Relaxed structures: YWN2

In YWN2, one N atom in 16 (next to 3 W and 3 Y) was replaced by C, O or P. All runs used one cell of 32 atoms, in which the atoms and the lattice relaxed.

YWN2 (Pnma), relaxed in PBEsol (our DFT code):
{"group": "Pnma", "cell": {"a": 5.656, "b": 3.175, "c": 10.428}, "sites": [["N", "4c", 0.1656, 0.25, 0.7508], ["N", "4c", 0.2402, 0.75, 0.9925], ["W", "4c", 0.0675, 0.75, 0.404], ["Y", "4c", 0.0795, 0.25, 0.1445]]}

YWN2 (Pnma), relaxed in BEEF-vdW (VASP):
{"group": "Pnma", "cell": {"a": 5.739, "b": 3.209, "c": 10.565}, "sites": [["N", "4c", 0.1641, 0.75, 0.7507], ["N", "4c", 0.2374, 0.25, 0.9929], ["W", "4c", 0.0652, 0.25, 0.4057], ["Y", "4c", 0.0801, 0.75, 0.1458]]}

YWN2 (Pnma), relaxed in r2SCAN+D3(BJ)-ATM (our DFT code):
{"group": "Pnma", "cell": {"a": 5.702, "b": 3.184, "c": 10.478}, "sites": [["N", "4c", 0.1652, 0.25, 0.7504], ["N", "4c", 0.2381, 0.75, 0.9927], ["W", "4c", 0.0644, 0.75, 0.4063], ["Y", "4c", 0.0787, 0.25, 0.1457]]}

YWN2 (Pnma), relaxed in HSE06 (our DFT code):
{"group": "Pnma", "cell": {"a": 5.688, "b": 3.177, "c": 10.461}, "sites": [["N", "4c", 0.1657, 0.25, 0.7499], ["N", "4c", 0.2391, 0.75, 0.9928], ["W", "4c", 0.064, 0.75, 0.4067], ["Y", "4c", 0.0777, 0.25, 0.1456]]}

C substituting for N (next to 3 W and 3 Y) in YWN2 (Pnma), 1 in 16, relaxed in r2SCAN (our DFT code):
32
Lattice="0 -6.4185 0 5.6949 -3.2092 -0.0088 -0.0164 3.2092 10.5349" pbc="T T T"
N 1.368 -4.006 0.079
N 1.368 -0.808 0.079
W 2.466 -5.616 1.005
W 2.428 -2.407 1.052
Y 5.233 -7.221 1.546
Y 5.233 -4.012 1.546
N 0.92 -5.616 2.625
N 3.794 -5.616 2.647
N 0.929 -2.407 2.626
N 3.776 -2.407 2.652
Y 2.405 -4.019 3.738
Y 2.405 -0.794 3.738
W 5.33 -5.616 4.286
W 5.332 -2.407 4.278
N 4.216 -4.011 5.191
N 4.216 -0.803 5.191
N 1.501 -5.616 5.332
N 1.496 -2.407 5.336
W 0.381 -4.016 6.258
W 0.381 -0.798 6.258
Y 3.301 -5.616 6.794
Y 3.305 -2.407 6.775
N 1.911 -4.022 7.882
N 4.759 -3.992 7.899
N 1.911 -0.792 7.882
N 4.759 -0.821 7.899
Y 0.422 -2.407 8.985
Y 0.447 0.802 8.992
W 3.212 -3.959 9.526
W 3.212 -0.855 9.526
N 4.297 -2.407 10.441
C 4.145 0.802 10.352

C substituting for N (next to 3 W and 3 Y) in YWN2 (Pnma), 1 in 16, relaxed in PBEsol (our DFT code):
32
Lattice="0 -6.3799 0 5.6354 -3.1899 -0.0036 -0.0067 3.1899 10.4711" pbc="T T T"
N 1.377 -3.982 0.084
N 1.377 -0.803 0.084
W 2.424 -5.582 1.024
W 2.387 -2.392 1.062
Y 5.172 -7.179 1.518
Y 5.172 -3.986 1.518
N 0.917 -5.582 2.607
N 3.754 -5.582 2.636
N 0.922 -2.392 2.614
N 3.739 -2.392 2.649
Y 2.373 -3.994 3.731
Y 2.373 -0.791 3.731
W 5.254 -5.582 4.234
W 5.253 -2.392 4.225
N 4.181 -3.986 5.16
N 4.181 -0.799 5.16
N 1.468 -5.582 5.305
N 1.467 -2.392 5.309
W 0.394 -3.99 6.247
W 0.394 -0.795 6.247
Y 3.27 -5.582 6.741
Y 3.274 -2.392 6.725
N 1.891 -3.996 7.828
N 1.891 -0.789 7.828
N 4.712 -3.97 7.86
N 4.712 -0.815 7.86
Y 0.442 -2.392 8.949
Y 0.459 0.797 8.955
W 3.213 -3.95 9.443
W 3.213 -0.835 9.443
C 4.148 -5.582 10.323
N 4.255 -2.392 10.381

C substituting for N (next to 3 W and 3 Y) in YWN2 (Pnma), 1 in 16, relaxed in BEEF-vdW (VASP):
32
Lattice="0 -6.4506 0 5.7181 -3.2253 -0.0075 -0.0139 3.2253 10.5996" pbc="T T T"
N 1.372 -4.028 0.077
N 1.372 -0.81 0.077
W 2.471 -5.644 1.019
W 2.436 -2.419 1.062
Y 5.245 -7.258 1.552
Y 5.245 -4.03 1.552
N 0.92 -5.644 2.636
N 0.927 -2.419 2.638
N 3.804 -5.644 2.668
N 3.787 -2.419 2.676
Y 2.406 -4.039 3.76
Y 2.406 -0.799 3.76
W 5.344 -5.644 4.303
W 5.345 -2.419 4.295
N 4.227 -4.031 5.226
N 4.227 -0.807 5.226
N 1.51 -5.644 5.362
N 1.507 -2.419 5.366
W 0.388 -4.035 6.306
W 0.388 -0.803 6.306
Y 3.32 -5.644 6.837
Y 3.325 -2.419 6.82
N 1.923 -4.041 7.924
N 1.923 -0.797 7.924
N 4.784 -4.014 7.953
N 4.784 -0.824 7.953
Y 0.435 -2.419 9.046
Y 0.46 0.806 9.048
W 3.236 -3.989 9.578
W 3.236 -0.849 9.578
C 4.187 0.806 10.434
N 4.325 -2.419 10.509

C substituting for N (next to 3 W and 3 Y) in YWN2 (Pnma), 1 in 16, relaxed in r2SCAN+D3(BJ)-ATM (our DFT code):
32
Lattice="0 -6.4031 0 5.6823 -3.2016 -0.0082 -0.0153 3.2016 10.5136" pbc="T T T"
N 1.364 -3.997 0.078
N 1.364 -0.805 0.078
W 2.46 -5.603 1.005
W 2.421 -2.401 1.051
Y 5.22 -7.204 1.541
Y 5.22 -4.002 1.541
N 0.919 -5.603 2.619
N 3.786 -5.603 2.644
N 0.928 -2.401 2.619
N 3.769 -2.401 2.648
Y 2.399 -4.01 3.731
Y 2.399 -0.793 3.731
W 5.316 -5.603 4.276
W 5.318 -2.401 4.268
N 4.205 -4.001 5.182
N 4.205 -0.801 5.182
N 1.499 -5.603 5.321
N 1.494 -2.401 5.325
W 0.382 -4.006 6.247
W 0.382 -0.796 6.247
Y 3.294 -5.603 6.78
Y 3.298 -2.401 6.761
N 1.906 -4.012 7.865
N 4.749 -3.983 7.885
N 1.906 -0.79 7.865
N 4.749 -0.819 7.885
Y 0.424 -2.401 8.969
Y 0.448 0.8 8.975
W 3.208 -3.951 9.505
W 3.208 -0.852 9.505
C 4.143 0.8 10.335
N 4.291 -2.401 10.421

C substituting for N (next to 3 W and 3 Y) in YWN2 (Pnma), 1 in 16, relaxed in HSE06 (our DFT code):
32
Lattice="0 -6.3897 0 5.6704 -3.1948 -0.0061 -0.0115 3.1948 10.4947" pbc="T T T"
N 1.356 -3.988 0.076
N 1.356 -0.804 0.076
W 2.448 -5.591 0.996
W 2.407 -2.396 1.045
Y 5.212 -7.188 1.546
Y 5.212 -3.994 1.546
N 0.924 -5.591 2.619
N 3.783 -5.591 2.635
N 0.935 -2.396 2.618
N 3.764 -2.396 2.64
Y 2.406 -4.001 3.722
Y 2.406 -0.791 3.722
W 5.317 -5.591 4.279
W 5.319 -2.396 4.27
N 4.21 -3.993 5.175
N 4.21 -0.8 5.175
N 1.499 -5.591 5.311
N 1.494 -2.396 5.316
W 0.387 -3.998 6.234
W 0.387 -0.794 6.234
Y 3.293 -2.396 6.745
Y 3.287 -5.591 6.766
N 1.902 -4.002 7.857
N 4.74 -3.975 7.867
N 1.902 -0.79 7.857
N 4.74 -0.818 7.867
Y 0.416 -2.396 8.956
Y 0.439 0.799 8.964
W 3.196 -3.945 9.492
W 3.196 -0.847 9.492
C 4.129 0.799 10.319
N 4.272 -2.396 10.402

O substituting for N (next to 3 W and 3 Y) in YWN2 (Pnma), 1 in 16, relaxed in r2SCAN (our DFT code):
32
Lattice="0 -6.391 0 5.7201 -3.1955 0.0034 0.0062 3.1955 10.4842" pbc="T T T"
N 1.352 -3.999 0.073
N 1.352 -0.794 0.073
W 2.489 -5.592 0.975
W 2.493 -2.397 0.973
Y 5.287 -7.179 1.566
Y 5.287 -4.005 1.566
N 0.948 -5.592 2.609
N 3.808 -5.592 2.63
N 0.962 -2.397 2.576
N 3.807 -2.397 2.592
Y 2.411 -3.997 3.708
Y 2.411 -0.796 3.708
W 5.35 -5.592 4.275
W 5.354 -2.397 4.275
N 4.222 -3.994 5.177
N 4.222 -0.799 5.177
N 1.492 -5.592 5.319
N 1.494 -2.397 5.312
W 0.363 -3.993 6.217
W 0.363 -0.8 6.217
Y 3.313 -5.592 6.787
Y 3.313 -2.397 6.774
N 1.915 -3.993 7.864
N 4.77 -4.005 7.902
N 1.915 -0.8 7.864
N 4.77 -0.789 7.902
Y 0.481 -2.397 8.928
Y 0.45 0.799 8.948
W 3.215 -3.964 9.488
W 3.215 -0.83 9.488
O 4.449 -5.592 10.434
N 4.347 -2.397 10.406

O substituting for N (next to 3 W and 3 Y) in YWN2 (Pnma), 1 in 16, relaxed in PBEsol (our DFT code):
32
Lattice="0 -6.3537 0 5.6636 -3.1769 0.0007 0.0013 3.1769 10.4191" pbc="T T T"
N 1.343 -3.977 0.073
N 1.343 -0.788 0.073
W 2.447 -5.559 0.992
W 2.452 -2.383 0.989
Y 5.227 -7.137 1.542
Y 5.227 -3.982 1.542
N 0.938 -5.559 2.591
N 3.772 -5.559 2.615
N 0.952 -2.383 2.559
N 3.772 -2.383 2.584
Y 2.382 -3.973 3.697
Y 2.382 -0.792 3.697
W 5.281 -5.559 4.222
W 5.284 -2.383 4.224
N 4.189 -3.971 5.141
N 4.189 -0.794 5.141
N 1.468 -5.56 5.286
N 1.47 -2.383 5.281
W 0.376 -3.971 6.201
W 0.376 -0.795 6.201
Y 3.283 -5.559 6.729
Y 3.284 -2.383 6.718
N 1.89 -3.971 7.809
N 4.721 -3.983 7.848
N 1.89 -0.794 7.809
N 4.721 -0.782 7.848
Y 0.477 -2.383 8.885
Y 0.444 0.794 8.907
W 3.191 -3.944 9.405
W 3.191 -0.821 9.405
N 4.292 -2.383 10.339
O 4.386 -5.559 10.365

O substituting for N (next to 3 W and 3 Y) in YWN2 (Pnma), 1 in 16, relaxed in BEEF-vdW (VASP):
32
Lattice="0 -6.4271 0 5.7458 -3.2135 0.0018 0.0033 3.2135 10.5543" pbc="T T T"
N 1.35 -4.023 0.071
N 1.35 -0.798 0.071
W 2.493 -5.624 0.99
W 2.495 -2.41 0.991
Y 5.302 -7.219 1.577
Y 5.302 -4.028 1.577
N 0.944 -5.624 2.623
N 3.818 -5.624 2.65
N 0.96 -2.41 2.588
N 3.814 -2.41 2.614
Y 2.412 -4.02 3.734
Y 2.412 -0.8 3.734
W 5.368 -5.624 4.294
W 5.372 -2.41 4.295
N 4.235 -4.017 5.213
N 4.235 -0.804 5.213
N 1.505 -2.41 5.345
N 1.504 -5.624 5.352
W 0.369 -4.016 6.267
W 0.369 -0.804 6.267
Y 3.337 -5.624 6.831
Y 3.336 -2.41 6.816
N 1.928 -4.017 7.91
N 1.928 -0.803 7.91
N 4.796 -4.027 7.956
N 4.796 -0.793 7.956
Y 0.491 -2.41 8.987
Y 0.457 0.803 9.009
W 3.229 -3.983 9.539
W 3.229 -0.838 9.539
O 4.482 -5.624 10.508
N 4.367 -2.41 10.475

O substituting for N (next to 3 W and 3 Y) in YWN2 (Pnma), 1 in 16, relaxed in r2SCAN+D3(BJ)-ATM (our DFT code):
32
Lattice="0 -6.3759 0 5.7073 -3.188 0.0025 0.0047 3.188 10.4634" pbc="T T T"
N 1.347 -3.99 0.072
N 1.347 -0.792 0.072
W 2.482 -5.579 0.975
W 2.485 -2.391 0.974
Y 5.273 -7.162 1.561
Y 5.273 -3.996 1.561
N 0.946 -5.579 2.602
N 3.8 -5.579 2.625
N 0.96 -2.391 2.57
N 3.798 -2.391 2.588
Y 2.404 -3.988 3.702
Y 2.404 -0.794 3.702
W 5.336 -5.579 4.263
W 5.34 -2.391 4.264
N 4.21 -3.984 5.167
N 4.21 -0.797 5.167
N 1.49 -5.579 5.308
N 1.492 -2.391 5.301
W 0.364 -3.984 6.207
W 0.364 -0.798 6.207
Y 3.306 -5.579 6.772
Y 3.306 -2.391 6.76
N 1.909 -3.984 7.846
N 1.909 -0.798 7.846
N 4.758 -3.995 7.886
N 4.758 -0.787 7.886
Y 0.48 -2.391 8.911
Y 0.448 0.797 8.931
W 3.208 -3.956 9.467
W 3.208 -0.826 9.467
O 4.439 -5.579 10.413
N 4.338 -2.391 10.385

O substituting for N (next to 3 W and 3 Y) in YWN2 (Pnma), 1 in 16, relaxed in HSE06 (our DFT code):
32
Lattice="0 -6.3633 0 5.6934 -3.1817 0.0036 0.0067 3.1817 10.4472" pbc="T T T"
N 1.348 -3.981 0.071
N 1.348 -0.791 0.071
W 2.475 -5.568 0.966
W 2.481 -2.386 0.964
Y 5.264 -7.146 1.563
Y 5.264 -3.989 1.563
N 0.947 -5.568 2.601
N 3.797 -5.568 2.621
N 0.959 -2.386 2.572
N 3.798 -2.386 2.584
Y 2.407 -3.98 3.693
Y 2.407 -0.793 3.693
W 5.326 -5.568 4.264
W 5.33 -2.386 4.263
N 4.209 -3.976 5.161
N 4.209 -0.796 5.161
N 1.484 -5.568 5.298
N 1.485 -2.386 5.292
W 0.365 -3.976 6.193
W 0.365 -0.796 6.193
Y 3.294 -5.568 6.761
Y 3.296 -2.386 6.751
N 1.903 -3.974 7.84
N 1.903 -0.798 7.84
N 4.744 -3.988 7.871
N 4.744 -0.785 7.871
Y 0.474 -2.386 8.894
Y 0.442 0.795 8.916
W 3.199 -3.95 9.461
W 3.199 -0.823 9.461
O 4.414 -5.568 10.391
N 4.323 -2.386 10.37

P substituting for N (next to 3 W and 3 Y) in YWN2 (Pnma), 1 in 16, relaxed in r2SCAN (our DFT code):
32
Lattice="0 -6.4641 0 5.7666 -3.2321 -0.0109 -0.0202 3.2321 10.6214" pbc="T T T"
N 1.339 -4.048 0.086
N 1.339 -0.8 0.086
W 2.473 -5.656 1.028
W 2.394 -2.424 1.054
Y 5.323 -7.231 1.623
Y 5.323 -4.081 1.623
N 0.93 -5.656 2.686
N 3.821 -5.656 2.673
N 0.962 -2.424 2.694
N 3.806 -2.424 2.694
Y 2.444 -4.047 3.781
Y 2.444 -0.801 3.781
W 5.409 -5.656 4.342
W 5.403 -2.424 4.307
N 4.277 -7.271 5.22
N 4.277 -4.041 5.22
N 1.522 -5.656 5.389
N 1.511 -2.424 5.386
W 0.377 -4.059 6.279
W 0.377 -0.789 6.279
Y 3.364 -2.424 6.807
Y 3.356 -5.656 6.871
N 1.929 -4.059 7.917
N 4.843 -4.005 7.896
N 1.929 -0.789 7.917
N 4.843 -0.843 7.896
Y 0.543 -2.424 8.915
Y 0.406 0.808 9.081
W 3.148 -3.903 9.607
W 3.148 -0.946 9.607
P 4.368 -5.656 10.476
N 4.317 -2.424 10.548

P substituting for N (next to 3 W and 3 Y) in YWN2 (Pnma), 1 in 16, relaxed in PBEsol (our DFT code):
32
Lattice="0 -6.4311 0 5.6982 -3.2156 -0.0037 -0.0069 3.2156 10.5456" pbc="T T T"
N 1.351 -4.033 0.087
N 1.351 -0.79 0.087
W 2.437 -5.627 1.038
W 2.353 -2.412 1.077
Y 5.264 -7.19 1.606
Y 5.264 -4.065 1.606
N 0.927 -5.627 2.656
N 3.78 -5.627 2.667
N 0.954 -2.412 2.68
N 3.767 -2.412 2.685
Y 2.408 -4.028 3.769
Y 2.408 -0.795 3.769
W 5.321 -5.627 4.294
W 5.314 -2.412 4.255
N 4.232 -7.236 5.189
N 4.232 -4.019 5.189
N 1.489 -5.627 5.35
N 1.476 -2.412 5.352
W 0.389 -4.04 6.263
W 0.389 -0.783 6.263
Y 3.326 -2.412 6.744
Y 3.319 -5.627 6.811
N 1.907 -4.04 7.849
N 1.907 -0.783 7.849
N 4.775 -3.983 7.87
N 4.775 -0.84 7.87
Y 0.557 -2.412 8.866
Y 0.431 0.804 9.033
W 3.167 -3.882 9.494
W 3.167 -0.941 9.494
P 4.342 -5.627 10.424
N 4.287 -2.412 10.482

P substituting for N (next to 3 W and 3 Y) in YWN2 (Pnma), 1 in 16, relaxed in BEEF-vdW (VASP):
32
Lattice="0 -6.4995 0 5.7872 -3.2498 -0.0082 -0.0152 3.2498 10.6838" pbc="T T T"
N 1.343 -4.072 0.083
N 1.343 -0.803 0.083
W 2.477 -5.687 1.04
W 2.401 -2.437 1.068
Y 5.334 -7.271 1.635
Y 5.334 -4.103 1.635
N 0.93 -5.687 2.695
N 3.83 -5.687 2.696
N 0.96 -2.437 2.707
N 3.816 -2.437 2.716
Y 2.443 -4.069 3.803
Y 2.443 -0.806 3.803
W 5.414 -2.437 4.325
W 5.421 -5.687 4.362
N 4.286 -4.063 5.256
N 4.286 -0.811 5.256
N 1.532 -5.687 5.418
N 1.521 -2.437 5.416
W 0.386 -4.083 6.327
W 0.386 -0.792 6.327
Y 3.385 -2.437 6.848
Y 3.379 -5.687 6.913
N 1.943 -4.083 7.957
N 4.862 -4.027 7.958
N 1.943 -0.792 7.957
N 4.862 -0.847 7.958
Y 0.558 -2.437 8.968
Y 0.425 0.812 9.136
W 3.179 -3.926 9.651
W 3.179 -0.949 9.651
P 4.401 -5.687 10.546
N 4.349 -2.437 10.616

P substituting for N (next to 3 W and 3 Y) in YWN2 (Pnma), 1 in 16, relaxed in r2SCAN+D3(BJ)-ATM (our DFT code):
32
Lattice="0 -6.4486 0 5.7517 -3.2243 -0.0095 -0.0177 3.2243 10.5981" pbc="T T T"
N 1.336 -4.039 0.085
N 1.336 -0.798 0.085
W 2.466 -5.643 1.026
W 2.387 -2.418 1.054
Y 5.31 -7.213 1.62
Y 5.31 -4.072 1.62
N 0.93 -5.643 2.677
N 3.813 -5.643 2.67
N 0.961 -2.418 2.687
N 3.798 -2.418 2.69
Y 2.436 -4.037 3.774
Y 2.436 -0.799 3.774
W 5.392 -5.643 4.331
W 5.386 -2.418 4.296
N 4.263 -7.254 5.21
N 4.263 -4.031 5.21
N 1.519 -5.643 5.376
N 1.508 -2.418 5.374
W 0.377 -4.05 6.268
W 0.377 -0.787 6.268
Y 3.355 -2.418 6.792
Y 3.348 -5.643 6.855
N 1.923 -4.05 7.897
N 4.828 -3.996 7.885
N 1.923 -0.786 7.897
N 4.828 -0.84 7.885
Y 0.545 -2.418 8.897
Y 0.411 0.806 9.062
W 3.149 -3.894 9.582
W 3.149 -0.942 9.582
P 4.363 -5.643 10.457
N 4.313 -2.418 10.527

P substituting for N (next to 3 W and 3 Y) in YWN2 (Pnma), 1 in 16, relaxed in HSE06 (our DFT code):
32
Lattice="0 -6.4337 0 5.7397 -3.2168 -0.0025 -0.0048 3.2168 10.5828" pbc="T T T"
N 1.339 -4.029 0.087
N 1.339 -0.796 0.087
W 2.467 -5.629 1.016
W 2.384 -2.413 1.043
Y 5.311 -7.196 1.629
Y 5.311 -4.063 1.629
N 0.937 -5.629 2.68
N 3.81 -5.629 2.663
N 0.971 -2.413 2.688
N 3.793 -2.413 2.681
Y 2.441 -4.027 3.771
Y 2.441 -0.798 3.771
W 5.388 -5.629 4.335
W 5.381 -2.413 4.303
N 4.263 -7.238 5.21
N 4.263 -4.021 5.21
N 1.512 -5.629 5.37
N 1.503 -2.413 5.368
W 0.376 -4.039 6.256
W 0.376 -0.786 6.256
Y 3.335 -5.629 6.849
Y 3.343 -2.413 6.788
N 1.919 -4.04 7.89
N 4.825 -3.988 7.875
N 1.919 -0.785 7.89
N 4.825 -0.837 7.875
Y 0.561 -2.413 8.888
Y 0.418 0.804 9.053
W 3.158 -3.892 9.574
W 3.158 -0.933 9.574
P 4.38 -5.629 10.461
N 4.311 -2.413 10.515
